Relaxed structures from a DFT study of interstitial N in a stack of monoclinic HfO2(001) between TaN(001) electrodes

They can include metastable forms and reference structures, such as a clean host or a free molecule. Learned potentials proposed many of the starting structures, and made any amorphous part.

A periodic cell (Hf60N66O120Ta65), relaxed in r2SCAN:
311
Lattice="11.465 0 0 0.1213 11.555 0 -0.4724 -0.1275 27.6599" pbc="T T T"
Ta 11.4 0.089 0.045
Ta 8.826 2.344 0.031
N 3.882 3.543 0.002
Ta 7.652 6.761 0.045
N 7.401 9.003 0.004
Ta 2.682 10.188 0.021
Ta 1.772 3.267 0.07
Ta 5.994 3.809 0.099
Ta 10.257 4.706 0.128
N 0.99 5.243 0.145
Ta 0.996 7.44 0.134
Ta 9.708 9.287 0.106
N 9.312 11.502 0.078
N 8.122 4.434 0.156
Ta 3.196 5.749 0.223
N 3.128 7.939 0.23
Ta 6.233 1.669 1.966
Ta 5.85 6.408 2.033
Ta 9.985 7.316 2.027
Ta 0.33 9.726 2.025
Ta 4.66 10.728 2.049
N -0.018 0.48 2.092
Ta 2.198 0.682 2.119
Ta 10.733 2.665 2.051
N 6.959 11.093 2.132
Ta 9.276 0.083 2.206
N 8.407 2.049 2.152
N 1.508 3.032 2.167
Ta 3.645 3.724 2.192
N 6.033 3.983 2.215
N 10.398 4.973 2.201
N 3.926 5.835 2.244
N 8 6.585 2.177
N 5.209 8.528 2.165
Ta 7.473 8.812 2.189
N 2.525 9.969 2.164
N 4.141 1.468 2.278
Ta 8.25 4.208 2.329
Ta 1.191 5.292 2.295
N 0.628 7.544 2.31
Ta 2.796 7.686 2.268
N 9.575 9.505 2.315
N 11.018 2.598 4.247
N 4.708 10.486 4.225
Ta 11.161 0.421 4.254
N 1.975 0.996 4.289
N 6.396 1.796 4.252
Ta 1.764 3.269 4.339
N 3.988 3.542 4.31
Ta 6.252 3.928 4.341
Ta 10.172 4.53 4.271
N 8.119 4.989 4.303
N 0.7 5.165 4.339
N 5.659 6.222 4.344
Ta 7.85 7.002 4.317
N 10.043 7.293 4.34
N 7.518 9.234 4.258
N 0.489 9.75 4.261
Ta 2.612 10.364 4.293
N 8.842 0.027 4.389
Ta 8.607 2.169 4.373
Ta 3.413 5.788 4.367
N 3.065 8.045 4.379
Ta 5.422 8.391 4.355
Ta 9.782 9.59 4.432
Ta 6.748 11.205 4.412
Ta 4.263 1.192 4.465
Ta 0.799 7.323 4.471
Ta 8.227 4.269 6.287
N 0.063 0.648 6.412
Ta 10.597 2.518 6.418
Ta 3.632 3.853 6.446
N 10.396 4.695 6.399
Ta 1.089 5.178 6.428
Ta 7.328 8.788 6.355
N 2.527 10.119 6.432
Ta 2.304 0.812 6.463
Ta 6.297 1.576 6.522
N 4.187 1.868 6.53
N 1.504 3.025 6.485
N 6.036 4.029 6.51
N 3.856 5.994 6.512
N 8.076 6.649 6.453
Ta 2.755 7.792 6.475
N 0.628 7.989 6.506
N 5.067 8.459 6.497
N 9.558 9.287 6.531
Ta 0.239 10.041 6.476
Ta 4.75 10.624 6.463
N 7.114 11.008 6.512
Ta 9.126 0.014 6.606
N 8.417 2.14 6.62
Ta 5.878 6.336 6.622
Ta 10.202 6.901 6.566
Ta 4.348 0.931 8.507
N 10.636 2.686 8.521
N 8.222 4.398 8.516
Ta 3.112 5.801 8.502
Ta 0.732 7.203 8.498
Ta 2.14 10.383 8.532
Ta 11.195 0.584 8.562
N 2.088 0.993 8.615
Ta 1.944 3.162 8.585
N 3.912 3.758 8.577
Ta 10.308 4.845 8.567
Ta 7.764 6.579 8.621
Ta 5.477 8.378 8.557
N 7.464 8.839 8.572
Ta 9.628 9.552 8.605
N 4.816 10.399 8.584
Ta 7.001 11.125 8.614
N 6.346 1.763 8.74
Ta 6.099 4.183 8.655
N 2.752 8.098 8.665
N 0.175 9.769 8.651
Ta 8.578 2.048 8.81
N 1.04 5.058 8.769
N 9.983 7.112 8.759
N 9.041 0.025 8.93
N 5.518 6.228 8.902
O 4.234 0.237 10.603
O -0.012 1.295 10.642
O 10.184 4.953 10.608
O 0.626 7.43 10.593
O 5.001 8.283 10.579
O 1.92 10.137 10.591
O 6.881 10.72 10.647
N 8.701 2.463 10.718
O 2.54 2.964 10.692
O 6.243 4.203 10.742
O 3.315 6.095 10.657
O 9.494 9.067 10.674
O 7.774 6.681 10.835
Hf 2.527 8.1 10.764
Hf 10.005 6.973 10.945
Hf 5.788 6.166 11.114
Hf 5.058 10.106 11.544
Hf 0.48 11.198 11.615
Hf 10.382 3.136 11.728
Hf 3.363 1.508 11.769
Hf 2.605 4.641 11.91
Hf 8.384 10.18 11.908
Hf 7.157 2.543 11.99
O 5.132 2.185 12.338
O 0.698 4.35 12.252
O 9.988 11.281 12.282
O 3.388 9.059 12.356
O 1.856 0.482 12.762
O 4.445 5 12.805
O 10.788 7.163 12.906
O 6.535 9.704 12.948
O 7.506 0.594 13.035
O 5.658 7.153 13.027
O 0.77 9.713 13.125
O 9.925 4.63 13.17
O 2.895 2.946 13.304
O 8.854 8.728 13.336
O 4.464 11.164 13.302
O 11.128 1.808 13.392
O 2.2 6.098 13.419
O 6.776 3.781 13.57
Hf 0.177 5.54 13.912
Hf 9.343 0.968 14.025
Hf 2.615 10.155 13.976
Hf 4.818 3.315 14.115
Hf 7.135 7.933 14.14
Hf 4.015 6.563 14.313
Hf 10.8 8.788 14.267
Hf 1.427 1.99 14.437
Hf 6.245 11.281 14.45
Hf 8.528 4.192 14.491
O 7.741 6.13 14.791
O 3.218 8.424 14.833
O 10.015 10.707 14.82
O 5.414 1.563 14.966
O 0.802 3.839 14.961
O 2.472 0.328 15.344
O 0.318 7.222 15.336
O 4.906 4.96 15.42
O 7.156 9.578 15.439
O 9.417 2.546 15.481
O 1.17 9.749 15.648
O 7.866 0.506 15.682
O 10.224 5.134 15.714
O 5.691 7.471 15.697
O 3.385 2.859 15.802
O 2.89 6.227 16.138
O 9.711 8.506 16.1
O 5.097 10.846 16.136
O 0.476 1.619 16.227
O 7.41 3.926 16.316
Hf 6.559 5.762 16.648
Hf 2.005 8.053 16.554
Hf 8.929 10.381 16.592
Hf 4.211 1.174 16.68
Hf 11.121 3.484 16.679
Hf 10.292 6.768 16.992
Hf 5.732 9.104 17.046
Hf 1.196 11.362 16.999
Hf 7.941 2.129 17.11
Hf 3.389 4.505 17.083
O 8.293 6.428 17.442
O 10.656 11.101 17.395
O 1.417 4.072 17.545
O 3.742 8.708 17.457
O 5.959 1.716 17.583
O 2.933 0.114 17.992
O 0.719 7.034 17.954
O 7.624 9.362 17.974
O 9.852 2.416 18.082
O 5.297 4.744 18.061
O 1.46 9.501 18.217
O 8.277 0.272 18.282
O 10.593 4.871 18.317
O 6.042 7.195 18.335
O 3.721 2.591 18.41
O 9.93 7.732 18.846
O 5.363 10.206 18.826
O 0.714 0.86 18.918
O 7.598 3.174 18.948
O 3.032 5.554 18.877
Hf 10.186 0.529 19.243
Hf 7.943 7.45 19.249
Hf 3.359 9.798 19.185
Hf 1.018 5.19 19.288
Hf 5.596 2.862 19.361
Hf 0.215 8.458 19.587
Hf 7.101 10.852 19.616
Hf 2.416 1.62 19.726
Hf 9.362 3.84 19.709
Hf 4.782 6.151 19.72
O 10.56 10.156 19.848
O 8.435 5.648 20.115
O 3.953 8.013 20.092
O 1.556 3.461 20.231
O 6.188 1.14 20.256
O 7.953 9.153 20.506
O 3.356 -0.08 20.589
O 1.137 6.828 20.556
O 10.26 2.166 20.705
O 5.677 4.487 20.71
O 1.917 9.388 20.743
O 8.682 0.132 20.877
O 10.953 4.753 20.92
O 6.497 7.015 21.018
O 4.172 2.47 21.095
O 3.606 5.788 21.515
O 10.648 8.132 21.51
O 6.054 10.553 21.475
O 1.468 1.336 21.559
O 8.244 3.464 21.657
Hf 9.68 9.88 21.746
Hf 2.726 7.646 21.771
Hf 7.382 5.278 21.922
Hf 5.095 0.832 22.045
Hf 0.412 3.086 21.951
O 0.019 10.859 22.139
Hf 2.106 11 22.12
Hf 6.422 8.757 22.163
Hf 8.701 1.595 22.289
Hf 10.833 6.303 22.432
Hf 4.198 4.148 22.504
O 4.496 8.181 22.764
O 8.888 6.025 22.996
O 8.287 8.912 22.984
O 6.818 1.36 23.104
O 2.248 3.425 23.083
O 1.486 6.708 23.206
O 2.258 9.139 23.244
O 3.973 11.194 23.199
O 5.904 5.073 23.305
O 10.437 2.023 23.372
O -0.015 4.525 23.393
O 9.159 11.303 23.445
O 4.535 2.237 23.741
O 1.566 0.447 24.045
Hf -0.401 -0.046 24.075
O 6.138 9.489 24.087
O 10.804 7.121 24.304
O 3.579 5.089 24.382
Hf 4.092 9.398 24.404
O -0.315 9.652 24.515
Hf 1.585 5.037 24.569
Hf 2.723 1.882 24.714
Hf 1.047 8.289 24.715
Hf 7.959 10.107 24.655
Hf 6.137 1.849 25.212
Hf 5.313 5.799 25.326
Hf 9.217 6.7 25.428
O 8.238 2.256 25.538
Hf 10.216 2.755 25.509
O 1.235 3.134 25.525
O 7.225 6.415 25.558
O 4.597 7.787 25.563
O 6.789 11.412 25.625
O 5.742 3.797 25.712
O 9.881 4.757 25.675
O 8.919 8.802 25.712
O 2.424 9.536 25.671
O 10.681 0.697 25.817
O 1.464 6.586 25.896
N 0.023 9.389 27.399
N 6.118 1.66 27.455
N 5.039 5.862 27.507
N 9.504 6.853 27.536
N 4.343 10.405 27.485
N 1.594 0.742 27.599
Ta 3.834 1.168 27.592
N 10.582 2.544 27.569
Ta 4.878 8.106 27.652
Ta 6.294 11.089 27.651

A periodic cell (Hf60N66O120Ta65), relaxed in r2SCAN:
311
Lattice="11.465 0 0 0.1213 11.555 0 -0.4724 -0.1275 27.6599" pbc="T T T"
Ta 8.799 2.356 0.041
Ta 7.637 6.794 0.048
N 7.385 9.021 0.002
Ta 2.681 10.226 0.005
Ta 11.368 0.132 0.06
Ta 1.768 3.251 0.074
Ta 5.996 3.821 0.103
Ta 10.254 4.718 0.13
N 0.973 5.244 0.13
Ta 0.973 7.453 0.123
Ta 9.716 9.333 0.097
N 9.261 11.53 0.079
N 8.116 4.454 0.159
Ta 3.171 5.775 0.211
N 3.103 7.972 0.216
Ta 6.229 1.709 1.965
Ta 10.705 2.706 2.04
Ta 5.835 6.431 2.03
Ta 9.992 7.356 2.026
Ta 0.315 9.779 2.021
Ta 4.638 10.768 2.011
N 11.411 0.539 2.143
Ta 2.171 0.727 2.104
N 5.156 8.563 2.149
N 6.939 11.128 2.131
Ta 9.268 0.063 2.186
N 8.434 2.059 2.192
N 1.492 3.054 2.168
Ta 3.636 3.749 2.178
N 6.019 4.025 2.224
N 10.38 5.009 2.212
N 3.906 5.865 2.236
N 7.997 6.637 2.173
Ta 7.4 8.849 2.196
N 2.505 10.015 2.15
N 4.13 1.505 2.275
Ta 8.244 4.23 2.336
Ta 1.173 5.32 2.278
N 0.63 7.594 2.29
Ta 2.794 7.718 2.252
N 9.525 9.509 2.289
N 6.381 1.847 4.234
N 0.489 9.78 4.228
N 4.701 10.549 4.196
Ta 11.167 0.453 4.334
N 1.985 1.029 4.269
N 10.958 2.616 4.279
Ta 1.759 3.333 4.311
N 3.966 3.584 4.32
Ta 6.247 3.958 4.347
Ta 10.154 4.55 4.28
N 8.105 5.019 4.311
N 0.665 5.198 4.323
N 5.651 6.262 4.336
Ta 7.814 7.035 4.308
N 10.031 7.321 4.323
Ta 5.395 8.437 4.318
N 7.5 9.275 4.261
Ta 2.598 10.402 4.289
N 8.819 0.054 4.375
Ta 8.586 2.185 4.406
Ta 3.403 5.824 4.359
Ta 0.802 7.358 4.439
N 3.048 8.085 4.362
Ta 9.776 9.619 4.396
Ta 6.739 11.261 4.443
Ta 4.272 1.249 4.456
Ta 8.223 4.325 6.307
Ta 7.319 8.817 6.344
N 0.251 0.696 6.425
Ta 2.366 0.854 6.446
N 1.509 3.088 6.418
N 10.393 4.719 6.394
Ta 1.081 5.251 6.409
N 8.063 6.693 6.447
N 0.64 8.045 6.45
Ta 0.187 10.089 6.405
N 2.517 10.175 6.419
Ta 4.785 10.684 6.45
Ta 6.347 1.658 6.511
N 4.236 1.929 6.535
Ta 10.643 2.503 6.458
Ta 3.638 3.905 6.471
N 6.028 4.087 6.501
N 3.832 6.045 6.506
Ta 10.188 6.991 6.532
Ta 2.766 7.861 6.464
N 5.041 8.516 6.465
N 9.527 9.309 6.496
N 7.077 11.032 6.544
Ta 9.036 0.063 6.591
Ta 5.851 6.392 6.598
N 8.441 2.257 6.765
Ta 11.239 0.504 8.474
Ta 4.382 0.977 8.508
Ta 1.932 3.197 8.512
Ta 10.32 5.05 8.487
Ta 3.074 5.889 8.495
Ta 0.72 7.337 8.464
Ta 5.437 8.434 8.527
Ta 2.198 10.418 8.517
N 2.157 1.051 8.597
N 10.841 2.769 8.611
N 3.913 3.849 8.624
Ta 6.011 4.316 8.615
N 8.203 4.498 8.594
Ta 7.714 6.673 8.588
N 2.796 8.166 8.65
N 7.443 8.893 8.568
Ta 9.627 9.606 8.564
N 0.201 9.804 8.586
N 4.814 10.451 8.564
Ta 6.996 11.122 8.646
N 9.957 7.232 8.707
N 6.378 1.784 8.759
N 1.008 5.137 8.771
N 9.044 0.061 8.947
Ta 8.45 1.999 8.863
N 5.466 6.329 8.873
O 0.106 1.097 10.523
O 4.178 0.153 10.626
O 10.055 5.101 10.594
O 0.615 7.537 10.577
O 5.017 8.343 10.585
O 9.446 9.101 10.643
O 1.835 10.225 10.604
O 2.274 3.061 10.658
Hf 10.973 3.073 10.684
O 6.237 4.422 10.696
O 3.297 6.174 10.699
Hf 2.494 8.254 10.732
O 6.887 10.714 10.67
N 8.982 2.599 10.783
O 7.768 6.535 10.921
Hf 10.08 7.172 10.915
Hf 5.54 6.301 11.146
Hf 8.191 4.346 11.401
Hf 3.375 1.635 11.586
Hf 5.082 10.139 11.617
Hf 2.555 4.681 11.939
Hf 0.573 11.308 11.914
Hf 8.37 10.216 11.963
O 5.138 2.222 12.1
O 0.576 4.381 12.126
O 3.398 9.089 12.347
O 10.072 11.186 12.31
O 4.5 5.068 12.697
O 2.162 0.491 12.805
O 10.844 7.147 12.887
O 9.611 4.675 13.04
O 6.598 9.653 12.965
O 5.637 7.19 13.067
O 7.738 0.353 13.221
O 2.982 3.021 13.238
O 0.855 9.68 13.189
O 7.132 3.801 13.252
O -0.082 1.357 13.439
O 8.904 8.684 13.355
O 2.153 5.957 13.501
O 4.59 11.017 13.459
Hf 5.202 3.271 13.724
Hf 0.076 5.442 13.833
Hf 2.724 10.096 14.042
Hf 9.518 0.777 14.092
Hf 7.151 7.962 14.155
Hf 10.861 8.718 14.306
Hf 4.028 6.467 14.356
Hf 1.652 1.935 14.472
Hf 6.346 11.289 14.487
Hf 8.518 4.318 14.648
O 0.704 3.719 14.835
O 3.226 8.325 14.834
O 5.464 1.62 14.91
O 7.726 6.158 14.88
O 10.101 10.623 14.909
O 9.391 2.526 15.339
O 4.934 4.838 15.338
O 0.319 7.128 15.334
O 2.536 0.217 15.408
O 7.188 9.536 15.479
O 10.228 5.092 15.667
O 5.667 7.437 15.723
O 1.192 9.669 15.688
O 7.952 0.434 15.79
O 3.207 2.724 15.858
O 9.734 8.445 16.124
O 0.516 1.555 16.225
O 2.943 6.166 16.171
O 5.193 10.863 16.207
O 7.357 3.88 16.316
Hf 11.157 3.391 16.63
Hf 2.02 7.984 16.577
Hf 4.225 1.153 16.678
Hf 6.501 5.752 16.692
Hf 8.949 10.312 16.682
Hf 3.399 4.397 17.045
Hf 10.295 6.713 17.017
Hf 1.219 11.308 17.027
Hf 7.941 2.077 17.107
Hf 5.734 9.086 17.07
O 3.743 8.707 17.447
O 10.678 11.05 17.435
O 1.4 4.059 17.487
O 8.281 6.355 17.465
O 5.975 1.693 17.585
O 2.96 0.091 18.019
O 9.857 2.365 18.025
O 0.717 6.994 17.955
O 7.634 9.308 18.011
O 5.288 4.701 18.055
O 1.473 9.454 18.245
O 8.29 0.228 18.335
O 10.592 4.822 18.285
O 6.033 7.155 18.349
O 3.745 2.563 18.417
O 0.73 0.812 18.935
O 7.613 3.136 18.946
O 3.028 5.477 18.86
O 9.929 7.688 18.853
O 5.377 10.139 18.873
Hf 3.363 9.769 19.209
Hf 10.2 0.489 19.272
Hf 1.022 5.155 19.271
Hf 7.937 7.408 19.271
Hf 5.612 2.827 19.372
Hf 0.215 8.423 19.602
Hf 2.435 1.586 19.734
Hf 9.372 3.813 19.693
Hf 4.753 6.104 19.72
Hf 7.11 10.814 19.658
O 10.554 10.114 19.867
O 8.445 5.612 20.122
O 3.928 7.964 20.078
O 1.545 3.419 20.202
O 6.19 1.104 20.267
O 1.15 6.792 20.539
O 7.965 9.112 20.535
O 3.486 11.438 20.608
O 10.261 2.143 20.687
O 5.678 4.457 20.704
O 1.914 9.363 20.76
O 8.691 0.095 20.905
O 10.958 4.727 20.91
O 6.499 6.985 21.02
O 4.175 2.441 21.098
O 3.603 5.757 21.513
O 10.667 8.104 21.525
O 6.071 10.529 21.513
O 1.487 1.322 21.566
O 8.247 3.436 21.652
Hf 2.722 7.618 21.779
Hf 9.693 9.849 21.781
Hf 0.414 3.064 21.948
Hf 7.376 5.244 21.923
Hf 5.094 0.809 22.063
O 0.014 10.876 22.13
Hf 2.102 10.98 22.133
Hf 6.432 8.721 22.184
Hf 8.697 1.572 22.296
Hf 10.816 6.269 22.441
Hf 4.194 4.121 22.516
O 4.493 8.166 22.757
O 8.876 6.007 22.99
O 8.293 8.889 23.012
O 6.814 1.357 23.109
O 2.241 3.418 23.075
O 1.477 6.689 23.202
O 2.258 9.117 23.246
O 3.97 11.18 23.214
O 5.899 5.052 23.305
O 10.437 2.008 23.365
O -0.024 4.5 23.392
O 9.15 11.293 23.462
O 4.524 2.223 23.747
Hf -0.406 -0.058 24.084
O 1.559 0.433 24.055
O 6.133 9.451 24.103
O 10.802 7.086 24.313
O 3.573 5.073 24.382
Hf 4.081 9.385 24.41
O 11.128 9.621 24.447
Hf 1.579 5.028 24.569
Hf 2.709 1.874 24.729
Hf 1.037 8.275 24.711
Hf 7.941 10.106 24.666
Hf 6.128 1.854 25.22
Hf 5.306 5.798 25.331
Hf 9.207 6.706 25.443
O 8.224 2.26 25.547
Hf 10.2 2.755 25.512
O 1.22 3.132 25.521
O 7.211 6.437 25.556
O 4.566 7.776 25.562
O 6.755 11.411 25.611
O 5.739 3.804 25.714
O 9.849 4.755 25.672
O 8.925 8.816 25.72
O 2.397 9.546 25.657
O 10.644 0.69 25.811
O 1.473 6.577 25.895
N 6.104 1.658 27.45
N 0.018 9.418 27.396
N 4.331 10.431 27.438
N 5.033 5.881 27.508
N 9.501 6.871 27.54
N 1.571 0.787 27.575
Ta 3.816 1.197 27.59
N 10.557 2.539 27.568
Ta 4.847 8.126 27.649
N 3.403 3.447 27.65
Ta 6.282 11.089 27.652

A periodic cell (Hf60N65O120Ta65), relaxed in r2SCAN:
310
Lattice="11.465 0 0 0.1213 11.555 0 -0.4724 -0.1275 27.6599" pbc="T T T"
Ta 8.812 2.344 0.049
N 3.873 3.563 0.001
Ta 7.652 6.762 0.05
Ta 5.341 8.235 -0.002
N 7.396 8.995 0.022
Ta 2.717 10.197 0.032
Ta 6.766 11.224 -0.001
Ta 11.349 0.101 0.075
Ta 1.767 3.243 0.08
Ta 5.977 3.816 0.102
Ta 10.271 4.707 0.139
Ta 0.955 7.469 0.136
Ta 9.685 9.292 0.112
N 9.261 11.515 0.098
N 8.125 4.44 0.168
N 0.976 5.242 0.154
Ta 3.164 5.767 0.227
N 3.108 7.958 0.237
Ta 6.215 1.671 1.975
Ta 5.84 6.415 2.035
Ta 9.993 7.334 2.031
Ta 0.308 9.756 2.047
Ta 4.629 10.728 2.037
Ta 2.169 0.693 2.122
Ta 10.72 2.686 2.057
N 6.931 11.098 2.142
Ta 9.265 0.057 2.211
N 11.412 0.511 2.155
N 8.412 2.041 2.175
N 1.493 3.039 2.186
Ta 3.628 3.732 2.191
N 6.027 3.987 2.215
N 10.383 4.992 2.224
N 3.916 5.839 2.243
N 7.999 6.617 2.176
N 5.17 8.536 2.165
Ta 7.415 8.829 2.216
N 2.497 9.985 2.185
N 4.12 1.466 2.281
Ta 8.252 4.209 2.338
Ta 1.174 5.297 2.304
N 0.625 7.566 2.317
Ta 2.782 7.687 2.273
N 9.538 9.494 2.323
N 4.678 10.497 4.223
N 1.974 0.987 4.292
N 6.385 1.81 4.273
N 10.992 2.602 4.279
N 3.972 3.546 4.312
Ta 6.244 3.94 4.342
Ta 10.166 4.529 4.299
N 8.112 5.001 4.295
N 0.687 5.173 4.349
N 5.643 6.228 4.344
Ta 7.834 7.013 4.312
N 10.025 7.309 4.348
Ta 5.394 8.399 4.348
N 7.49 9.242 4.283
N 0.468 9.754 4.274
Ta 2.581 10.361 4.327
N 8.791 0.024 4.391
Ta 11.148 0.431 4.351
Ta 8.584 2.167 4.378
Ta 1.748 3.274 4.354
Ta 3.397 5.79 4.365
N 3.044 8.045 4.381
Ta 9.768 9.602 4.443
Ta 6.714 11.218 4.435
Ta 4.259 1.203 4.475
Ta 0.78 7.334 4.49
Ta 8.218 4.293 6.285
N 10.393 4.65 6.43
Ta 1.071 5.177 6.437
Ta 7.32 8.779 6.363
N 2.498 10.126 6.448
N 0.221 0.66 6.452
Ta 2.338 0.821 6.467
N 4.21 1.891 6.546
Ta 10.578 2.45 6.48
N 1.513 3.032 6.497
Ta 3.628 3.865 6.453
N 6.029 4.044 6.505
N 3.84 6.002 6.511
N 8.057 6.651 6.453
Ta 2.737 7.799 6.479
N 0.605 8.003 6.521
N 5.04 8.46 6.492
N 9.519 9.283 6.55
Ta 0.172 10.065 6.472
Ta 4.77 10.623 6.471
N 7.049 10.989 6.532
Ta 9.008 0.027 6.599
Ta 6.302 1.61 6.57
N 8.382 2.198 6.642
Ta 5.859 6.349 6.618
Ta 10.177 6.906 6.575
Ta 11.186 0.579 8.545
Ta 4.338 0.938 8.53
N 8.201 4.414 8.516
Ta 3.1 5.805 8.503
Ta 0.723 7.192 8.5
Ta 2.187 10.375 8.532
N 2.084 0.99 8.631
N 10.562 2.691 8.62
Ta 1.954 3.163 8.586
N 3.913 3.768 8.592
Ta 6.084 4.189 8.627
Ta 10.261 4.863 8.572
Ta 7.751 6.593 8.623
Ta 5.457 8.371 8.556
N 7.44 8.853 8.573
Ta 9.627 9.603 8.611
N 0.19 9.822 8.643
N 4.749 10.378 8.601
Ta 6.91 11.121 8.636
N 2.74 8.094 8.674
N 6.326 1.796 8.836
Ta 8.553 1.997 8.756
N 1.022 5.048 8.778
N 9.974 7.11 8.761
N 5.509 6.226 8.9
N 8.984 0.02 8.966
O 4.219 0.203 10.611
O 10.127 4.918 10.63
O 0.608 7.431 10.595
O 5.018 8.259 10.589
O 1.915 10.134 10.587
O -0.04 1.321 10.672
O 2.56 2.939 10.7
O 6.329 4.217 10.742
O 3.309 6.1 10.658
O 9.496 9.065 10.664
O 6.852 10.713 10.654
O 7.766 6.706 10.848
Hf 2.502 8.093 10.765
Hf 9.981 6.982 10.925
Hf 5.785 6.202 11.112
Hf 10.492 3.115 11.603
Hf 5.05 10.086 11.552
Hf 0.503 11.203 11.621
Hf 7.14 2.582 11.724
Hf 3.397 1.492 11.776
Hf 2.645 4.624 11.894
Hf 8.382 10.194 11.887
O 0.728 4.322 12.222
O 5.201 2.159 12.283
O 10.018 11.253 12.262
O 3.382 9.051 12.353
O 4.513 4.99 12.75
O 1.881 0.479 12.76
O 10.781 7.142 12.9
O 6.545 9.699 12.944
O 7.543 0.582 13.002
O 5.659 7.173 13.025
O 0.786 9.713 13.117
O 9.99 4.552 13.165
O 2.963 2.94 13.302
O 8.867 8.74 13.32
O 4.478 11.164 13.299
O 11.168 1.809 13.36
O 2.233 6.067 13.406
O 6.882 3.661 13.464
Hf 0.195 5.53 13.893
Hf 9.367 0.964 13.963
Hf 2.632 10.155 13.978
Hf 4.9 3.308 14.075
Hf 7.151 7.949 14.126
Hf 10.807 8.785 14.244
Hf 4.035 6.561 14.297
Hf 1.452 1.997 14.421
Hf 8.549 4.229 14.448
Hf 6.282 11.29 14.427
O 7.759 6.127 14.747
O 3.241 8.417 14.824
O 10.042 10.725 14.796
O 5.441 1.565 14.944
O 0.837 3.846 14.947
O 2.491 0.336 15.336
O 0.34 7.223 15.315
O 9.407 2.556 15.408
O 4.949 4.957 15.368
O 7.179 9.584 15.426
O 1.201 9.752 15.64
O 7.884 0.508 15.657
O 10.242 5.141 15.691
O 5.72 7.473 15.689
O 3.425 2.862 15.789
O 2.926 6.224 16.126
O 9.73 8.514 16.076
O 5.122 10.851 16.118
O 0.485 1.623 16.2
O 7.418 3.933 16.269
Hf 2.027 8.052 16.545
Hf 6.57 5.764 16.637
Hf 8.947 10.393 16.571
Hf 4.229 1.175 16.665
Hf 11.137 3.488 16.655
Hf 10.311 6.776 16.975
Hf 5.749 9.114 17.034
Hf 1.213 11.369 16.988
Hf 7.952 2.137 17.071
Hf 3.402 4.497 17.065
O 8.308 6.436 17.414
O 3.76 8.713 17.447
O 10.674 11.101 17.381
O 1.428 4.07 17.531
O 5.976 1.724 17.561
O 0.735 7.037 17.936
O 2.949 0.119 17.98
O 9.861 2.423 18.04
O 5.308 4.75 18.032
O 7.641 9.371 17.958
O 1.476 9.504 18.208
O 8.291 0.281 18.262
O 10.607 4.876 18.296
O 6.059 7.197 18.326
O 3.738 2.593 18.403
O 9.945 7.739 18.825
O 5.377 10.212 18.814
O 0.726 0.873 18.898
O 7.611 3.187 18.914
O 3.044 5.55 18.864
Hf 10.197 0.535 19.225
Hf 7.956 7.457 19.235
Hf 3.373 9.804 19.178
Hf 5.613 2.865 19.346
Hf 1.031 5.195 19.278
Hf 0.228 8.465 19.576
Hf 7.117 10.859 19.604
Hf 2.428 1.628 19.719
Hf 9.371 3.849 19.687
Hf 4.789 6.157 19.707
O 10.578 10.167 19.839
O 8.442 5.653 20.095
O 3.962 8.018 20.083
O 6.201 1.147 20.244
O 1.568 3.468 20.223
O 1.154 6.836 20.538
O 7.965 9.157 20.491
O 3.364 -0.074 20.58
O 10.268 2.174 20.682
O 5.685 4.494 20.686
O 1.928 9.395 20.736
O 8.694 0.137 20.863
O 10.961 4.761 20.905
O 6.507 7.021 21.009
O 4.183 2.476 21.09
O 1.473 1.342 21.549
O 3.616 5.794 21.506
O 10.658 8.137 21.496
O 6.067 10.561 21.463
O 8.248 3.467 21.632
Hf 9.693 9.888 21.739
Hf 2.733 7.651 21.767
Hf 0.416 3.093 21.943
Hf 7.381 5.28 21.906
Hf 5.104 0.838 22.04
O 0.028 10.862 22.139
Hf 2.113 11.007 22.116
Hf 6.43 8.764 22.155
Hf 8.708 1.601 22.276
Hf 10.829 6.309 22.428
Hf 4.198 4.152 22.502
O 4.503 8.188 22.756
O 8.888 6.027 22.974
O 8.295 8.924 22.974
O 6.826 1.371 23.098
O 2.25 3.432 23.079
O 1.492 6.717 23.203
O 2.264 9.146 23.239
O 3.982 11.197 23.189
O 5.908 5.071 23.295
O 10.438 2.031 23.365
O -0.01 4.535 23.38
O 9.167 11.311 23.434
O 4.537 2.241 23.74
O 1.57 0.459 24.042
Hf -0.396 -0.04 24.079
O 6.144 9.493 24.078
O 10.801 7.124 24.299
O 3.58 5.093 24.381
Hf 4.095 9.403 24.401
O -0.314 9.655 24.511
Hf 1.583 5.046 24.568
Hf 7.961 10.119 24.648
Hf 2.721 1.897 24.718
Hf 1.051 8.295 24.713
Hf 6.134 1.855 25.216
Hf 5.316 5.805 25.329
Hf 9.224 6.704 25.442
Hf 10.208 2.749 25.524
O 1.227 3.145 25.526
O 8.232 2.258 25.557
O 7.23 6.418 25.562
O 4.599 7.794 25.562
O 6.783 11.417 25.621
O 5.745 3.805 25.717
O 9.873 4.754 25.677
O 8.908 8.812 25.716
O 2.426 9.54 25.667
O 10.654 0.681 25.821
O 1.449 6.59 25.903
N 0.022 9.422 27.426
N 6.108 1.666 27.46
N 5.034 5.873 27.506
N 9.508 6.859 27.541
N 4.348 10.429 27.464
N 1.571 0.765 27.611
Ta 3.821 1.186 27.594
N 10.565 2.527 27.58
